Relaxed surfaces of ScInS3 (R3c)

Miller indices refer to the conventional cell with roughly a = 6.5 Å, c = 17.5 Å. A slab's termination, or an adsorbate's site, needn't be the most stable one. Unless it was free, the lattice is the bulk crystal's, which may come from another functional.

A (0001) slab (6 In, 18 S and 6 Sc atoms), relaxed in r2SCAN+rVV10 with the first 15 atoms held:
30
Lattice="6.5174 0 0 -3.2587 5.6443 0 0 0 31.8945" pbc="T T F"
Sc 0 0 12.712
In 0 3.763 13.316
S 4.523 0.064 14.371
S 1.052 1.695 14.371
S 4.201 3.885 14.371
Sc 3.259 1.881 15.645
In 0 0 16.25
S 2.317 0.122 17.304
S 5.253 1.945 17.304
S 2.206 3.577 17.304
Sc 0 3.763 18.578
In 3.259 1.881 19.183
S 0.942 2.004 20.238
S -1.994 3.826 20.238
S 1.052 5.458 20.238
S 4.189 0.042 8.446
S 1.201 1.995 8.446
S 4.386 3.607 8.446
In 0 0 9.134
Sc 0 3.763 9.771
In 3.259 1.881 9.989
S -0.983 1.952 11.457
S 2.06 3.817 11.457
S -1.076 5.52 11.457
Sc 0 0 21.74
Sc 3.259 1.881 22.212
In 0 3.763 22.221
S 2.039 0.048 23.244
S 5.456 1.742 23.244
S 2.28 3.854 23.244

A (11-20) slab (8 In, 24 S and 8 Sc atoms), relaxed in r2SCAN+rVV10:
40
Lattice="6.9696 0 0 0.8749 9.5019 0 0 0 27.2047" pbc="T T F"
S 5.41 5.295 7.263
S 0.603 2.274 7.713
S 3.502 9.09 7.754
In 4.862 7.188 8.622
Sc 7.235 4.58 8.688
Sc 0.352 0.066 8.854
In 2.85 1.954 8.996
S 7.465 7.198 9.422
S 2.705 4.339 9.646
S 5.013 0.93 9.976
S 1.459 0.807 10.923
S 6.151 4.266 10.935
S 4.288 7.181 11.071
Sc 3.753 4.796 11.881
In 6.83 6.676 11.921
Sc 3.639 0.029 12.017
In 6.422 1.99 12.003
S 3.911 2.436 12.907
S 6.767 8.978 13.031
S 1.762 5.614 13.219
S 5.247 5.614 13.985
S 3.282 8.978 14.174
S 0.426 2.436 14.298
Sc 0.154 0.029 15.188
In 2.937 1.99 15.201
Sc 7.238 4.796 15.323
In 3.345 6.676 15.284
S 0.803 7.181 16.134
S 4.943 0.807 16.282
S 2.666 4.266 16.269
S 1.528 0.93 17.229
S 6.189 4.339 17.559
S 3.98 7.198 17.783
In 6.335 1.954 18.209
Sc 3.837 0.066 18.35
Sc 3.75 4.58 18.517
In 1.377 7.188 18.582
S 4.087 2.274 19.491
S 6.987 9.09 19.451
S 1.925 5.295 19.942

A (01-12) slab (6 In, 18 S and 6 Sc atoms), relaxed in r2SCAN+rVV10 with the first 10 atoms held:
30
Lattice="6.5174 0 0 0 6.9696 0 0 0 27.3097" pbc="T T F"
S 5.465 3.232 12.201
S 4.311 6.717 12.201
Sc 0 0.92 12.732
Sc 3.259 4.404 12.732
S 1.994 2.351 13.575
S 1.264 5.836 13.575
In 3.259 0.413 14.642
In 0 3.898 14.642
S 5.575 1.367 15.109
S 4.201 4.852 15.109
S 1.05 2.755 7.448
S 2.209 6.24 7.448
Sc 0.216 0.519 8.173
Sc 3.043 4.003 8.173
S 4.537 1.898 8.694
S 5.239 5.382 8.694
In 6.462 3.433 9.777
In 3.314 6.917 9.777
S 1.018 0.897 10.46
S 2.24 4.382 10.46
S 2.054 0.001 16.865
S 1.205 3.486 16.865
Sc 6.393 1.305 17.532
Sc 3.383 4.789 17.532
S 4.383 2.633 18.432
S 5.393 6.118 18.432
In 2.796 0.875 19.138
In 0.463 4.36 19.138
S 0.724 1.974 19.963
S 2.534 5.459 19.963

A (10-17) slab (10 In, 30 S and 10 Sc atoms), relaxed in r2SCAN+rVV10 with the first 20 atoms held:
50
Lattice="6.5174 0 0 -3.2587 14.4175 0 0 0 26.9898" pbc="T T F"
Sc 3.259 8.758 11.288
S 1.052 13.04 11.379
In 0 10.723 11.501
S 2.317 6.409 11.637
S 1.264 0.114 12.043
Sc 3.259 4.127 12.437
S -1.052 8.41 12.528
In 0 6.092 12.65
S 4.201 1.779 12.785
S 1.994 9.9 13.192
Sc 0 13.914 13.585
S 1.052 3.779 13.676
In 0 1.461 13.798
S -0.942 11.565 13.933
S 4.523 5.27 14.34
Sc 0 9.283 14.733
S 2.206 13.566 14.824
In 3.259 11.248 14.946
S 0.942 6.934 15.082
S 1.994 0.639 15.488
S 4.563 3.88 7.426
S 0.955 5.684 8.051
S -1.432 13.884 8.447
In 3.294 5.386 8.787
Sc -0.167 3.511 8.967
S 4.273 7.691 9.12
S 5.544 1.176 9.537
Sc 0.055 7.189 9.733
S 1.23 9.342 9.813
In 3.133 0.867 9.857
Sc 3.424 13.393 10.14
S 2.209 3.222 10.282
S -2.325 10.998 10.642
S 5.337 4.811 10.916
In 3.272 2.757 15.361
Sc 0.061 4.705 15.955
S 4.384 8.776 15.992
S 5.575 2.348 16.321
In 3.276 6.383 16.472
S 1.321 10.288 16.705
Sc 2.896 14.399 16.988
S 2.233 4.169 17.135
S -2.44 12.135 17.42
S -1.123 5.826 17.916
In 0.088 7.947 18.032
Sc 3.508 9.692 18.069
In -0.054 11.87 18.072
S 1.116 13.88 18.594
S 2.406 7.554 18.723
S -0.882 9.799 19.439
